Relaxed point defects in Sn5Te7 (C2/m)

Each is one defect in a periodic cell, named by the atoms that it adds and removes. Nearby atoms may have rearranged, and its site needn't be the most stable one. Unless it was free, the lattice is the bulk crystal's, which may come from another functional.

One interstitial Br atom (BrSn30Te42), relaxed in r2SCAN+rVV10 with the lattice free:
73
Lattice="-0.0146 -12.8223 0.0056 -13.4094 -0.014 -1.0626 -18.1955 19.2189 -15.5726" pbc="T T T"
Te -29.499 8.49 -16.273
Te -29.516 17.02 -16.274
Te -29.695 12.806 -16.238
Sn -18.284 10.751 -15.162
Sn -18.29 14.895 -15.173
Sn -18.162 6.36 -15.127
Te -20.407 12.783 -14.839
Te -20.38 8.478 -14.676
Te -20.383 17.053 -14.683
Te -22.254 6.414 -14.095
Sn -27.121 10.74 -13.908
Sn -27.11 14.933 -13.901
Sn -27.096 6.424 -13.785
Te -25.007 12.834 -13.757
Te -25.063 4.25 -13.695
Te -25.064 8.6 -13.724
Te -17.71 2.102 -12.071
Te -17.649 6.385 -12.055
Te -17.689 10.667 -12.076
Sn -19.769 12.796 -11.902
Sn -19.664 4.249 -11.715
Sn -19.646 8.527 -11.699
Te -22.244 2.138 -11.19
Te -22.238 10.647 -11.206
Te -22.152 6.402 -11.022
Sn -24.186 -0.017 -10.388
Sn -24.239 4.217 -10.357
Sn -24.233 8.58 -10.357
Te -14.881 -0.006 -9.708
Te -14.911 4.265 -9.69
Te -14.903 8.523 -9.703
Sn -16.869 -2.128 -9.141
Sn -16.874 2.111 -9.137
Sn -16.886 6.395 -9.128
Te -19.095 -0.015 -8.693
Te -19.063 4.245 -8.609
Te -19.055 8.557 -8.617
Sn -21.267 -2.161 -8.352
Sn -21.262 2.139 -8.344
Sn -21.162 6.402 -8.131
Te -12.36 -2.15 -7.051
Te -12.348 2.143 -7.059
Te -12.336 6.408 -7.024
Sn -14.353 -4.286 -6.805
Sn -14.327 0.001 -6.811
Sn -14.339 4.278 -6.792
Te -9.716 -4.273 -6.49
Te -9.709 0 -6.532
Te -9.703 4.285 -6.49
Te -16.447 -6.414 -6.009
Te -16.401 -2.135 -6.019
Te -16.397 2.135 -6.02
Sn -18.576 -0.002 -5.674
Sn -5.144 -4.228 -4.352
Sn -5.138 4.265 -4.356
Te -7.19 -2.089 -4.228
Te -7.19 2.114 -4.217
Te -7.205 -6.386 -4.142
Sn -11.556 -6.424 -3.837
Sn -11.537 -2.158 -3.811
Sn -11.531 2.123 -3.822
Te -13.596 -8.564 -3.642
Te -13.598 -4.287 -3.643
Te -13.588 -0.015 -3.607
Br -4.485 0.04 -1.872
Te -4.57 -8.576 -1.42
Te -4.583 -4.163 -1.428
Te -8.791 -8.451 -1.295
Te -8.782 -4.301 -1.291
Sn -6.795 -10.556 -1.193
Sn -6.787 -2.188 -1.181
Te -8.89 0.059 -1.192
Sn -6.553 -6.386 -1.11
